Relaxed structures: Fm-3m LiBr(100) on Fd-3m Si(100)

1 cell of LiBr(100) on 1 of Si(100), with [01-1] along [011]; the film is strained by −0.2% and −0.2% in the plane and +0.4% along its normal. The learned potential PET-MAD placed the film on the substrate, for up to three pairs of terminations. DFT then relaxed up to 6 Å on each side of the interface, with the rest of the substrate held and the rest of the film rigid, and the same atoms of each slab alone.

The interface (7 Br, 2 H, 7 Li and 17 Si atoms), relaxed in r2SCAN+rVV10:
33
Lattice="3.8403 0 0 0 3.8403 0 0 0 56" pbc="T T F"
H 1.923 1.659 7.054
H 1.915 3.691 8.204
Si 1.92 2.223 8.428
Si 3.839 1.895 9.719
Si 0 3.818 11.075
Si 1.92 0.002 12.431
Si 1.92 1.92 13.786
Si 0 1.92 15.144
Si 0 0 16.501
Si 1.92 0 17.859
Si 1.92 1.92 19.217
Si 0 1.92 20.575
Si 0 0 21.932
Si 1.92 0 23.29
Si 1.92 1.92 24.648
Si 3.838 1.895 26.012
Si 0.008 3.81 27.38
Si 1.941 3.771 28.769
Si 1.306 1.849 29.976
Li 0.525 1.372 32.727
Br 2.491 3.299 32.7
Br 0.547 1.311 35.423
Li 2.464 3.217 35.385
Li 0.543 1.294 38.135
Br 2.463 3.214 38.135
Br 0.543 1.294 40.866
Li 2.463 3.214 40.866
Li 0.543 1.294 43.596
Br 2.463 3.214 43.596
Br 0.545 1.291 46.282
Li 2.475 3.221 46.367
Li 0.544 1.296 48.846
Br 2.464 3.21 49.082

The strained slab of Fm-3m LiBr(100) alone (7 Br and 7 Li atoms), relaxed in r2SCAN+rVV10:
14
Lattice="3.8403 0 0 0 3.8403 0 0 0 30.24" pbc="T T F"
Br 2.458 3.101 6.904
Li 0.537 1.184 7.14
Li 2.456 3.107 9.619
Br 0.536 1.183 9.704
Li 0.536 1.186 12.389
Br 2.456 3.106 12.389
Br 0.536 1.186 15.12
Li 2.456 3.106 15.12
Li 0.536 1.186 17.85
Br 2.456 3.106 17.85
Br 0.538 1.182 20.536
Li 2.468 3.113 20.621
Li 0.537 1.187 23.1
Br 2.457 3.102 23.336
